Relaxed structures from a DFT study of Te on O's site in SiO2 (P3221)

They can include metastable forms and reference structures, such as a clean host or a free molecule. Learned potentials proposed many of the starting structures, and made any amorphous part.

A periodic cell (O95Si48Te), relaxed in HSE06:
144
Lattice="-12.2981 4.2602 0 -2.4596 -12.7805 0 7.3788 4.2602 10.8321" pbc="T T T"
Si -3.579 -6.213 0.076
Si -11.039 -2.072 0.091
O -11.885 -6.482 0.356
O -4.59 -10.342 0.585
O -7.069 -6.049 0.623
O -4.527 -1.732 0.58
O -7.112 2.514 0.616
O -9.567 -1.897 0.702
O -11.989 2.507 0.659
O -2.188 -5.84 0.792
O -6.998 -2.344 1.055
O -9.555 1.692 1.128
O -4.618 1.845 1.135
O -2.115 -10.982 1.167
O -9.452 -6.955 1.162
O -4.613 -6.737 1.191
O -12.087 -2.469 1.241
O -2.131 -2.52 1.165
Si -10.978 -6.836 1.642
Si -3.602 -10.79 1.773
Si -6.073 -6.496 1.812
Si -8.414 -2.193 1.777
Si -3.588 -2.239 1.79
Si -10.998 1.941 1.801
Si -6.075 2.072 1.77
Si -1.216 -6.454 1.922
O -9.061 4.599 2.35
O 0.739 -3.699 2.415
O -1.625 0.61 2.446
O -6.56 -7.874 2.48
O -1.86 -7.808 2.509
O -8.644 -3.586 2.548
O -4.155 -3.587 2.466
O -6.525 0.692 2.451
O -3.638 -9.652 2.912
O -6.029 -5.346 2.939
O -3.531 -1.103 2.932
O -8.415 -1.011 2.868
O -6.03 3.199 2.917
O 1.37 -1.276 3.032
Te -11.563 -5.068 3.146
O -1.049 -5.43 3.154
Si -7.544 -8.48 3.602
Si -2.754 -8.53 3.642
Si -5.097 -4.223 3.614
Si -2.605 0.032 3.594
Si -7.482 0.076 3.585
Si -9.998 4.168 3.603
Si -0.14 -4.208 3.669
Si -9.563 -3.979 3.802
O -8.486 -7.321 4.203
O -1.099 -3.049 4.238
O 1.35 1.064 4.209
O -3.536 1.196 4.201
O -3.687 -7.412 4.318
O -6.03 -3.094 4.279
O -8.424 1.196 4.251
O -10.234 -2.668 4.438
O -6.582 -0.582 4.746
O -1.882 -9.243 4.804
O -4.192 -4.883 4.777
O -1.735 -0.583 4.804
O -4.211 3.646 4.791
O -9.04 3.669 4.798
O -8.698 -4.766 4.895
O 0.832 -4.673 4.872
Si -8.481 -6.269 5.424
Si -3.645 -6.247 5.432
Si -6.123 -1.964 5.425
Si -1.205 -1.966 5.43
Si 1.189 2.159 5.398
Si -8.528 2.285 5.435
Si -3.657 2.264 5.405
Si 1.447 -5.983 5.572
O -2.154 -5.982 5.976
O -7.03 -6.259 6.092
O -4.682 -1.752 6.102
O 0.239 -1.711 6.089
O -7.098 2.515 6.126
O -2.233 2.509 6.108
O 2.57 2.44 6.173
O 0.301 -6.746 6.42
O 2.675 -5.608 6.53
O -7.191 -2.41 6.545
O 0.165 1.578 6.502
O -4.658 1.706 6.539
O -7.159 6.087 6.473
O -2.222 -2.509 6.563
O 2.726 -2.471 6.551
O -4.543 -6.742 6.675
Si -1.136 -6.502 7.113
Si -3.669 -2.281 7.236
Si 1.282 -2.222 7.204
Si -6.074 1.976 7.246
Si -1.214 1.958 7.233
Si 3.717 1.988 7.202
Si -6.026 -6.635 7.277
Si -8.532 -2.159 7.395
O -1.681 -7.874 7.743
O 0.788 -3.616 7.827
O 3.208 -7.856 7.867
O -4.209 -3.664 7.865
O -6.587 0.593 7.89
O 3.33 0.573 7.867
O -4.015 4.758 7.947
O -1.77 0.633 7.953
O -1.034 -5.415 8.301
O -6.069 -5.475 8.388
O -3.584 -1.183 8.41
O 1.382 -1.122 8.378
O -5.953 3.07 8.425
O -1.004 3.096 8.356
O 3.835 3.106 8.357
O 4.011 -5.492 8.683
Si -0.091 4.28 8.945
Si 2.304 -8.542 9.016
Si -5.154 -4.31 9.006
Si -0.12 -4.276 8.973
Si 2.348 -0.002 9.01
Si -2.676 -0.049 9.096
Si -5.012 4.197 9.082
Si -7.375 -0.004 9.163
O -6.192 -3.211 9.582
O -1.065 -3.154 9.631
O 1.444 1.185 9.61
O -1.047 5.377 9.638
O 1.347 -7.429 9.676
O -5.942 5.367 9.679
O 4.013 -3.118 9.819
O -3.634 1.047 9.783
O 0.84 -4.894 10.11
O 0.929 3.717 10.06
O -4.213 -4.932 10.162
O -1.737 -0.701 10.238
O -6.349 -0.615 10.249
O 3.24 -0.631 10.192
O 5.71 3.599 10.157
O -4.112 3.583 10.263
Si 1.408 2.34 10.733
Si 1.32 -6.269 10.792
Si -6.052 -2.116 10.761
Si -1.139 -2.074 10.822
Si 6.245 2.237 10.827
Si -1.181 6.486 10.803

A periodic cell (O95Si48Te, charge +1, net moment 1 μB), relaxed in HSE06:
144
Lattice="-12.2981 4.2602 0 -2.4596 -12.7805 0 7.3788 4.2602 10.8321" pbc="T T T"
Si -8.568 -6.259 0.011
Si -11.034 -2.008 0.01
Si -6.159 -2.005 0.008
O -4.624 -10.338 0.483
Te -11.962 3.259 0.484
O -6.977 2.472 0.614
O -7.119 -6.027 0.666
O -2.197 -5.97 0.658
O -11.968 -5.928 0.709
O -4.731 -1.757 0.704
O -9.604 -1.735 0.684
O -2.154 -10.866 1.083
O -4.655 -6.73 1.132
O -2.365 -2.767 1.084
O -12.055 -2.541 1.136
O -9.561 -6.815 1.159
O -7.162 -2.511 1.154
O -9.332 1.612 1.205
O -4.561 1.771 1.198
Si -3.639 -10.718 1.695
Si -10.988 -6.527 1.842
Si -6.105 -6.537 1.81
Si -1.198 -6.525 1.793
Si -3.738 -2.318 1.832
Si -8.591 -2.24 1.83
Si -6.024 1.989 1.832
Si -10.691 1.795 2.015
O -1.593 0.619 2.317
O -11.58 -7.912 2.444
O -6.59 -7.934 2.447
O -1.751 -7.898 2.418
O -11.41 0.447 2.449
O -9.103 -3.615 2.478
O -4.285 -3.637 2.534
O -6.544 0.611 2.484
O -3.673 -9.612 2.859
O -3.438 -1.165 2.904
O -10.874 -5.457 3.034
O -6.067 -5.46 3.012
O -1.082 -5.433 2.978
O -8.476 -1.104 2.971
O -6.009 3.122 2.979
O 1.658 -1.417 3.218
Si -2.512 -0.001 3.507
Si -7.511 -8.535 3.628
Si -2.687 -8.541 3.559
Si -0.122 -4.328 3.627
Si -7.508 0 3.63
Si -9.975 -4.277 3.655
Si -5.176 -4.31 3.689
Si -9.908 4.212 3.69
O -3.443 1.148 4.127
O -0.999 -3.105 4.186
O 1.234 0.948 4.198
O -8.429 1.176 4.246
O -8.414 -7.387 4.305
O -3.573 -7.416 4.286
O -10.93 -3.165 4.321
O -6.122 -3.197 4.359
O -1.754 -9.278 4.643
O -1.558 -0.601 4.657
O -8.994 -4.868 4.787
O -4.187 -4.917 4.806
O 0.79 -4.915 4.81
O -6.621 -0.664 4.802
O -4.123 3.592 4.776
O -8.906 3.734 4.854
Si -1.089 -1.98 5.347
Si 1.228 2.137 5.298
Si -3.569 2.194 5.347
Si -8.506 -6.252 5.447
Si -3.622 -6.285 5.434
Si -8.467 2.284 5.426
Si 1.311 -6.291 5.462
Si -6.125 -2.04 5.482
O 2.755 2.289 5.764
O -2.153 -6.025 6.037
O 0.35 -1.764 6.025
O -2.136 2.443 6.03
O -6.992 2.477 6.024
O -7.067 -6.006 6.128
O -9.539 -1.789 6.119
O -4.644 -1.826 6.074
O -2.135 -2.437 6.481
O -4.571 1.579 6.452
O -4.598 -6.772 6.625
O 0.301 -6.752 6.622
O 2.807 -2.471 6.571
O 0.32 1.739 6.566
O -7.093 6.082 6.594
O -7.094 -2.498 6.686
Si -5.995 1.881 7.133
Si 3.676 2.041 7.053
Si -1.165 -6.491 7.225
Si -3.562 -2.243 7.191
Si 1.342 -2.239 7.204
Si -1.137 1.984 7.209
Si -6.04 -6.481 7.27
Si -8.556 -2.258 7.308
O -6.624 0.549 7.768
O -1.678 -7.874 7.861
O -3.96 -3.647 7.89
O 0.809 -3.603 7.876
O -1.63 0.619 7.897
O 3.233 0.752 7.903
O 3.504 3.385 7.932
O 3.213 -7.883 7.995
O -4.11 4.949 7.962
O -3.515 -1.116 8.344
O 1.399 -1.093 8.333
O -5.832 2.964 8.306
O -1.09 3.136 8.335
O -5.923 -5.318 8.399
O -1.105 -5.344 8.356
O 3.807 -5.39 8.457
Si 1.981 -8.48 8.847
Si -4.933 -4.205 9.034
Si -0.166 -4.21 9.011
Si -7.524 0.036 9.002
Si -2.601 0.016 9.034
Si 2.295 0.052 9.012
Si -5.06 4.173 8.992
Si -0.156 4.263 8.994
O -6.204 5.184 9.535
O 1.165 -7.311 9.577
O -1.108 -3.065 9.635
O 3.866 -3.062 9.643
O -5.822 -3.001 9.649
O -3.541 1.175 9.646
O -1.081 5.423 9.627
O 1.324 1.146 9.679
O 4.998 3.307 9.991
O -6.513 -0.512 10.137
O 0.725 -4.829 10.208
O -1.73 -0.608 10.238
O 3.233 -0.578 10.166
O 0.736 3.641 10.183
O -4.184 3.656 10.237
O -4.111 -4.901 10.255
Si 5.721 2.032 10.599
Si 1.243 -6.237 10.782
Si 3.741 -1.961 10.817
Si -5.995 -1.872 10.802
Si -1.051 6.489 10.824

A periodic cell (O95Si48Te, charge +2, net moment 2 μB), relaxed in HSE06:
144
Lattice="-12.2981 4.2602 0 -2.4596 -12.7805 0 7.3788 4.2602 10.8321" pbc="T T T"
Si -10.973 -1.989 0.028
Si -6.06 -2.05 0.01
Si -1.175 -1.972 0.042
Si -8.533 2.248 0.007
O -2.174 -6.195 0.403
O -12.07 2.868 0.548
O -4.606 -10.263 0.574
O -11.987 -5.98 0.606
O -7.088 -6.048 0.638
O -4.552 -1.909 0.627
O -9.518 -1.751 0.679
O -7.132 2.436 0.761
O -9.548 -6.884 1.045
O -2.152 -11.003 1.112
O -4.62 -6.787 1.121
O -9.659 1.8 1.089
O -4.611 1.8 1.095
O -7.038 -2.478 1.218
O -12.007 -2.369 1.218
O -2.018 -2.637 1.456
Si -3.6 -10.717 1.749
Si -10.979 -6.582 1.709
Si -1.24 -6.472 1.678
Si -11.079 2.215 1.658
Si -6.067 -6.538 1.784
Si -8.508 -2.237 1.833
Si -6.025 1.979 1.837
Si -3.676 -2.231 1.91
O 0.376 -3.388 2.062
O -11.583 -7.937 2.34
O -1.675 0.708 2.446
O -6.576 -7.901 2.462
O -1.655 -7.755 2.527
O -9.047 -3.593 2.496
O -6.427 0.563 2.518
O -1.434 -5.138 2.622
O -4.052 -3.609 2.61
Si -1.114 -3.588 2.627
O -3.523 -9.573 2.874
O -10.819 -5.513 2.897
O -5.965 -5.389 2.916
O -3.54 -1.022 2.925
O -8.437 -1.076 2.975
O 1.334 -1.136 2.969
O -5.937 3.081 3.006
Si -7.496 -8.521 3.63
Si -2.618 -8.47 3.608
Si -9.944 -4.369 3.579
Si -7.417 -0.007 3.648
Si -2.628 0.139 3.606
Si -10.004 4.291 3.566
Si -5.085 -4.295 3.676
O -1.34 -2.94 4.06
O 1.353 1.152 4.218
O -8.474 -7.41 4.256
O -3.592 -7.381 4.274
O -11.001 -3.354 4.285
O -6.025 -3.136 4.266
O -8.326 1.189 4.256
O -3.587 1.241 4.251
Te 1.404 -4.41 4.555
O -8.998 -4.924 4.749
O -9.031 3.68 4.698
O -1.703 -9.137 4.754
O -1.719 -0.49 4.785
O -4.105 3.713 4.828
O -4.189 -4.912 4.854
O -6.652 -0.698 4.88
Si -1.239 -1.912 5.34
Si -8.512 -6.302 5.421
Si -8.481 2.343 5.39
Si 1.28 2.263 5.388
Si -3.643 -6.301 5.463
Si -6.05 -2.069 5.477
Si -3.62 2.32 5.461
Si 1.408 -6.674 5.565
O 0.273 -1.822 5.891
O -4.576 -1.77 6.039
O 2.755 2.491 5.993
O -2.166 -6.055 6.062
O -7.058 -6.044 6.06
O -2.16 2.509 6.102
O -7.083 2.61 6.114
O -9.443 -2.384 6.211
O -2.143 -2.478 6.532
O 2.728 -2.46 6.466
O 0.254 -6.858 6.624
O -4.614 -6.816 6.638
O -4.637 1.809 6.604
O 0.298 1.757 6.566
O -7.078 6.029 6.585
O -6.925 -2.673 6.693
Si 1.265 -2.22 7.118
Si -6.075 -6.52 7.245
Si -3.588 -2.255 7.221
Si -1.147 1.988 7.245
Si 3.745 2.024 7.173
Si -1.203 -6.546 7.252
Si -6.088 2.04 7.255
Si -8.358 -2.539 7.398
O 0.787 -3.628 7.745
O -6.642 0.647 7.834
O -1.705 -7.913 7.907
O -4.079 -3.648 7.85
O -1.679 0.611 7.883
O 3.223 0.67 7.864
O -4.202 4.921 7.911
O 1.307 -1.079 8.242
O 3.879 -5.49 8.319
O -8.77 -3.84 8.253
O 3.788 3.205 8.274
O -5.976 -5.39 8.388
O -1.067 -5.389 8.357
O -3.53 -1.142 8.383
O -1.055 3.068 8.44
O -6.021 3.123 8.45
Si -5.018 -4.257 9.01
Si -0.124 -4.228 8.95
Si -7.554 -0.04 8.971
Si 2.269 -0.005 8.969
Si 2.238 -8.562 9.111
Si -2.609 0 9.052
Si -5.067 4.249 9.076
Si -0.135 4.217 9.079
O 1.361 -7.312 9.592
O 3.688 -3.238 9.566
O -5.952 -3.112 9.648
O -1.036 -3.058 9.554
O -3.547 1.126 9.729
O 1.34 1.094 9.689
O -1.068 5.345 9.737
O -6.001 5.358 9.83
O 0.811 -4.82 10.123
O 3.187 -0.71 10.088
O -6.604 -0.611 10.143
O -4.073 -4.891 10.159
O -1.679 -0.616 10.217
O -4.081 3.65 10.191
O 0.852 3.612 10.214
O 5.245 3.463 10.443
Si 3.69 -2.106 10.709
Si 1.309 -6.204 10.773
Si -6.057 -1.981 10.791
Si -1.146 -2.022 10.785

A periodic cell (O95Si48Te, charge +3, net moment 1 μB), relaxed in HSE06:
144
Lattice="-12.2981 4.2602 0 -2.4596 -12.7805 0 7.3788 4.2602 10.8321" pbc="T T T"
Si -11.016 -2.012 0.004
O -2.175 -6.152 0.38
O -12.082 2.82 0.448
O -4.671 -10.348 0.591
O -7.059 -6.059 0.609
O -11.999 -6 0.647
O -4.551 -1.884 0.64
O -9.562 -1.761 0.67
O -7.177 2.468 0.794
O -9.673 1.686 0.969
O -2.177 -11.034 1.106
O -9.526 -6.761 1.147
O -4.602 -6.797 1.107
O -4.687 1.725 1.146
O -12.031 -2.395 1.206
O -7.044 -2.421 1.182
O -2.027 -2.631 1.451
Si -11.083 2.161 1.532
Si -3.629 -10.766 1.746
Si -1.265 -6.486 1.66
Si -6.053 -6.552 1.765
Si -10.983 -6.528 1.774
Si -8.53 -2.295 1.773
Si -3.683 -2.233 1.919
Si -6.085 2.025 1.88
O 0.362 -3.43 1.982
O -11.507 -7.918 2.402
O -9.014 -3.669 2.437
O -6.56 -7.907 2.462
O -1.713 -7.769 2.487
O -1.653 0.645 2.457
O -1.429 -5.16 2.624
O -4.049 -3.617 2.607
Si -1.119 -3.61 2.586
O -6.605 0.678 2.65
O 1.371 -1.171 2.828
O -3.565 -9.607 2.855
O -5.967 -5.398 2.891
O -10.91 -5.428 2.955
O -8.476 -1.17 2.99
O -3.559 -1.039 2.955
O -5.964 3.138 3.022
Si -9.983 4.211 3.52
Si -7.491 -8.484 3.642
Si -2.636 -8.518 3.58
Si -9.953 -4.316 3.578
Si -2.615 0.108 3.622
Si -5.076 -4.329 3.664
Si -7.432 -0.165 3.695
O -1.215 -3.004 4.057
O -10.892 -3.132 4.218
O -3.593 -7.457 4.31
O -8.449 -7.346 4.252
Te 1.742 -4.111 4.342
O -6.023 -3.188 4.286
O 1.382 1.008 4.264
O -3.547 1.241 4.252
O -8.603 0.795 4.528
O -9.025 3.436 4.586
O -1.666 -9.223 4.655
O -4.175 -4.957 4.824
O -9.061 -4.874 4.791
O -1.718 -0.555 4.792
O -4.127 3.712 4.842
O -6.605 -0.771 4.898
Si -1.215 -1.97 5.338
Si -8.522 -6.255 5.432
Si 1.302 2.205 5.351
Si 1.544 -6.467 5.501
Si -3.654 -6.34 5.463
Si -6.007 -2.15 5.516
Si -8.537 2.25 5.506
Si -3.59 2.327 5.454
O 0.294 -1.875 5.91
O 2.777 2.464 5.946
O -2.18 -6.064 6.049
O -4.537 -1.823 6.046
O -7.053 2.39 6.015
O -7.073 -5.982 6.073
O -2.133 2.543 6.091
O -9.333 -2.174 6.176
O 0.32 -6.515 6.486
O -2.113 -2.56 6.521
O 0.317 1.74 6.537
O -4.64 -6.813 6.641
O 2.698 -2.459 6.611
O -4.588 1.775 6.601
O -7.076 6.021 6.587
O -6.895 -2.714 6.738
Si -1.15 -6.473 7.202
Si -3.542 -2.294 7.232
Si 1.199 -2.217 7.216
Si -6.044 1.963 7.236
Si -1.11 2.028 7.228
Si 3.734 2.002 7.153
Si -6.095 -6.494 7.251
Si -8.335 -2.515 7.417
O -1.505 -7.903 7.838
O 3.202 0.629 7.812
O -4.058 -3.667 7.878
O 0.752 -3.612 7.86
O -6.585 0.59 7.862
O -1.658 0.675 7.902
O -4.244 4.95 7.906
O -8.887 -3.824 8.166
O 1.228 -1.034 8.282
O 3.731 3.17 8.269
O 3.928 -5.519 8.4
O -5.989 -5.372 8.401
O -1.111 -5.37 8.364
O -3.457 -1.154 8.359
O -6.064 3.125 8.351
O -0.954 3.148 8.378
Si -5.034 -4.237 9.026
Si -0.187 -4.236 9.031
Si -7.521 -0.041 9.019
Si -2.581 0.012 9.042
Si 2.249 0.018 8.963
Si -5.12 4.234 9.033
Si -0.008 4.284 8.998
Si 2.171 -8.57 9.086
O 3.711 -3.213 9.541
O 1.277 -7.346 9.603
O -5.959 -3.066 9.632
O -1.12 -3.082 9.634
O -0.933 5.452 9.607
O -3.569 1.097 9.716
O 1.361 1.16 9.66
O -6.083 5.308 9.805
O 3.161 -0.696 10.079
O -4.141 3.61 10.143
O -4.125 -4.862 10.208
O 0.721 -4.869 10.202
O -6.595 -0.575 10.222
O -1.645 -0.585 10.213
O 0.903 3.68 10.199
O 5.233 3.46 10.397
Si 3.689 -2.087 10.692
Si 1.232 -6.266 10.815
Si -6.065 -1.977 10.818
Si -1.151 -1.989 10.821
Si 1.336 2.265 10.817
Si 6.165 2.263 10.822
Si -1.146 6.515 10.787

A periodic cell (O95Si48Te, charge +2, net moment 2 μB), relaxed in HSE06:
144
Lattice="-12.2981 4.2602 0 -2.4596 -12.7805 0 7.3788 4.2602 10.8321" pbc="T T T"
Si -6.059 -2.056 0.004
Si -10.971 -1.996 0.022
Si -1.173 -1.979 0.036
Si -8.531 2.241 0.002
O -2.172 -6.202 0.398
O -12.068 2.861 0.542
O -4.605 -10.27 0.568
O -7.087 -6.054 0.632
O -11.985 -5.987 0.6
O -4.55 -1.916 0.622
O -9.516 -1.757 0.673
O -7.131 2.429 0.755
O -9.547 -6.891 1.039
O -2.15 -11.01 1.107
O -4.618 -6.793 1.115
O -9.657 1.794 1.084
O -4.609 1.794 1.089
O -7.036 -2.484 1.213
O -12.005 -2.376 1.212
O -2.017 -2.644 1.45
Si -3.599 -10.723 1.743
Si -10.977 -6.589 1.703
Si -1.238 -6.478 1.672
Si -11.078 2.209 1.652
Si -6.066 -6.544 1.778
Si -8.506 -2.243 1.827
Si -6.024 1.973 1.832
Si -3.675 -2.238 1.904
O 0.378 -3.394 2.056
O -11.581 -7.944 2.334
O -1.673 0.702 2.441
O -6.575 -7.907 2.456
O -1.652 -7.761 2.521
O -9.046 -3.599 2.491
O -6.426 0.557 2.513
O -1.432 -5.144 2.616
O -4.05 -3.615 2.605
Si -1.112 -3.594 2.621
O -3.521 -9.578 2.868
O -10.817 -5.519 2.891
O -5.964 -5.395 2.91
O -3.538 -1.028 2.919
O -8.436 -1.082 2.969
O 1.335 -1.142 2.963
O -5.935 3.074 3.001
Si -7.495 -8.528 3.625
Si -2.616 -8.476 3.602
Si -9.943 -4.375 3.573
Si -7.416 -0.013 3.642
Si -2.626 0.133 3.601
Si -10.002 4.285 3.56
Si -5.084 -4.301 3.67
O -1.338 -2.947 4.055
O 1.354 1.146 4.212
O -8.324 1.183 4.25
O -3.585 1.235 4.246
O -8.473 -7.417 4.25
O -3.59 -7.386 4.267
O -11.001 -3.361 4.279
O -6.024 -3.142 4.26
Te 1.406 -4.416 4.55
O -1.703 -9.143 4.749
O -8.997 -4.931 4.743
O -9.03 3.674 4.693
O -4.189 -4.919 4.849
O -1.717 -0.496 4.779
O -4.104 3.707 4.822
O -6.651 -0.704 4.875
Si -1.237 -1.919 5.334
Si -8.511 -6.308 5.415
Si -8.479 2.337 5.384
Si 1.281 2.257 5.383
Si -3.642 -6.307 5.457
Si -6.049 -2.075 5.471
Si -3.619 2.314 5.455
Si 1.409 -6.681 5.559
O 0.275 -1.829 5.885
O -4.576 -1.777 6.033
O 2.757 2.485 5.988
O -2.166 -6.061 6.057
O -7.057 -6.05 6.054
O -2.159 2.503 6.097
O -7.082 2.604 6.109
O -9.442 -2.391 6.206
O -2.142 -2.485 6.526
O 2.73 -2.466 6.46
O 0.255 -6.864 6.617
O -4.613 -6.824 6.632
O -4.636 1.802 6.598
O 0.299 1.75 6.56
O -7.077 6.022 6.578
O -6.924 -2.679 6.686
Si 1.267 -2.226 7.113
Si -1.202 -6.553 7.246
Si -6.074 -6.527 7.239
Si -3.587 -2.261 7.215
Si -6.087 2.034 7.249
Si -1.146 1.981 7.239
Si 3.747 2.018 7.167
Si -8.357 -2.545 7.392
O 0.788 -3.635 7.739
O -4.078 -3.655 7.844
O -6.641 0.64 7.827
O -1.704 -7.92 7.901
O -1.678 0.604 7.877
O 3.224 0.663 7.858
O -4.202 4.914 7.905
O -8.768 -3.847 8.248
O 1.309 -1.086 8.236
O 3.88 -5.497 8.313
O 3.79 3.199 8.268
O -5.975 -5.397 8.382
O -1.066 -5.395 8.351
O -3.529 -1.149 8.378
O -6.02 3.117 8.445
O -1.053 3.061 8.435
Si -0.122 -4.235 8.944
Si -5.016 -4.264 9.004
Si -7.553 -0.047 8.965
Si -2.608 -0.007 9.046
Si 2.27 -0.012 8.963
Si 2.24 -8.568 9.105
Si -5.066 4.242 9.07
Si -0.133 4.21 9.073
O -1.035 -3.064 9.548
O 1.363 -7.318 9.586
O 3.689 -3.245 9.56
O -5.951 -3.12 9.642
O -3.546 1.119 9.723
O 1.342 1.086 9.684
O -1.067 5.337 9.732
O -6 5.352 9.825
O 0.812 -4.827 10.117
O 3.189 -0.717 10.082
O -6.602 -0.619 10.136
O -4.071 -4.898 10.152
O -1.678 -0.622 10.21
O -4.079 3.643 10.184
O 0.854 3.605 10.207
O 5.246 3.457 10.437
Si 3.691 -2.113 10.703
Si 1.31 -6.211 10.768
Si -6.056 -1.988 10.785
Si -1.144 -2.029 10.779

A periodic cell (O95Si48Te, charge +1, net moment 1 μB), relaxed in HSE06:
144
Lattice="-12.2981 4.2602 0 -2.4596 -12.7805 0 7.3788 4.2602 10.8321" pbc="T T T"
Si -6.028 -2.061 0.031
Si -10.965 -1.988 0.03
Si -8.511 2.248 0.009
Si -1.174 -1.99 0.084
O -2.164 -6.268 0.366
O -12.062 2.897 0.532
O -4.596 -10.264 0.572
O -11.989 -5.957 0.593
O -7.099 -6.061 0.651
O -4.528 -1.914 0.656
O -9.502 -1.761 0.659
O -7.106 2.43 0.755
O -9.563 -6.91 1.019
O -2.143 -10.994 1.105
O -4.62 -6.784 1.116
O -4.593 1.796 1.097
O -9.642 1.853 1.096
O -7.03 -2.505 1.213
O -12.005 -2.341 1.221
O -1.991 -2.639 1.477
Si -11.078 2.239 1.646
Si -3.59 -10.712 1.748
Si -10.985 -6.582 1.692
Si -1.245 -6.465 1.668
Si -6.062 -6.537 1.789
Si -8.498 -2.233 1.828
Si -6.009 1.964 1.841
Si -3.62 -2.239 1.927
O 0.392 -3.379 1.989
O -11.614 -7.93 2.311
O -6.559 -7.904 2.471
O -1.634 -7.752 2.53
O -9.055 -3.585 2.488
O -6.408 0.552 2.519
O -1.661 0.721 2.46
O -1.523 -5.122 2.56
O -4.062 -3.598 2.624
Si -1.006 -3.637 2.73
O -3.51 -9.559 2.864
O -10.795 -5.528 2.883
O -5.957 -5.392 2.921
O -8.417 -1.063 2.941
O -3.522 -1.011 2.937
O 1.31 -1.12 2.966
O -5.917 3.075 3.001
Si -7.487 -8.527 3.632
Si -2.606 -8.46 3.605
Si -9.943 -4.367 3.576
Si -7.434 0.009 3.644
Si -2.621 0.153 3.618
Si -10.016 4.299 3.556
Si -5.082 -4.289 3.683
O -1.432 -2.816 4.022
O 1.346 1.167 4.209
O -8.273 1.253 4.222
O -3.589 1.263 4.244
O -8.472 -7.421 4.251
O -3.587 -7.372 4.261
O -11.019 -3.406 4.291
O -6.037 -3.145 4.278
Te 1.169 -4.469 4.568
O -8.965 -4.934 4.715
O -9.028 3.708 4.679
O -1.714 -9.133 4.765
O -1.722 -0.422 4.832
O -4.102 3.721 4.841
O -4.192 -4.914 4.866
O -6.675 -0.697 4.879
Si -1.242 -1.867 5.344
Si -8.507 -6.303 5.407
Si 1.274 2.265 5.391
Si -8.476 2.365 5.372
Si 1.37 -6.657 5.537
Si -3.637 -6.304 5.464
Si -6.073 -2.064 5.476
Si -3.626 2.322 5.47
O 0.268 -1.789 5.896
O -4.597 -1.758 6.038
O 2.745 2.485 6.003
O -7.055 -6.051 6.053
O -2.167 -6.077 6.075
O -2.171 2.513 6.123
O -7.072 2.65 6.099
O -9.476 -2.48 6.202
O -2.149 -2.448 6.531
O 2.766 -2.374 6.498
O 0.257 -6.955 6.643
O -4.616 -6.838 6.626
O -4.647 1.806 6.607
O 0.288 1.752 6.563
O -7.079 6.036 6.567
O -6.939 -2.672 6.694
Si 1.283 -2.207 7.1
Si -1.181 -6.574 7.248
Si -6.073 -6.531 7.236
Si -3.599 -2.244 7.209
Si 3.75 2.023 7.171
Si -6.105 2.056 7.244
Si -1.151 1.981 7.254
Si -8.391 -2.558 7.373
O 0.811 -3.609 7.749
O -4.08 -3.646 7.829
O -6.675 0.664 7.815
O -1.723 -7.916 7.93
O -1.69 0.605 7.889
O 3.236 0.664 7.859
O -4.211 4.918 7.904
O 1.294 -1.069 8.241
O 3.845 -5.493 8.277
O -1.035 -5.396 8.335
O -8.745 -3.846 8.282
O 3.805 3.194 8.279
O -5.957 -5.402 8.378
O -3.548 -1.143 8.386
O -1.045 3.047 8.461
O -6.025 3.126 8.453
Si -0.099 -4.234 8.933
Si -7.583 -0.055 8.937
Si -4.998 -4.269 8.997
Si 2.28 -0.016 8.961
Si 2.257 -8.578 9.122
Si -2.618 -0.01 9.057
Si -5.067 4.25 9.08
Si -0.128 4.198 9.104
O 1.374 -7.328 9.599
O 3.655 -3.274 9.562
O -1.023 -3.076 9.55
O -5.928 -3.138 9.658
O -3.554 1.108 9.746
O 1.377 1.09 9.701
O -1.071 5.311 9.773
O -5.986 5.354 9.848
O -4.023 -4.903 10.119
O 0.825 -4.831 10.114
O 3.206 -0.734 10.068
O -6.616 -0.64 10.092
O -1.68 -0.636 10.209
O -4.059 3.641 10.166
O 0.873 3.597 10.228
O 5.246 3.443 10.454
Si 3.69 -2.133 10.694
Si 1.32 -6.214 10.769
Si -6.054 -1.984 10.774
Si -1.146 -2.042 10.778
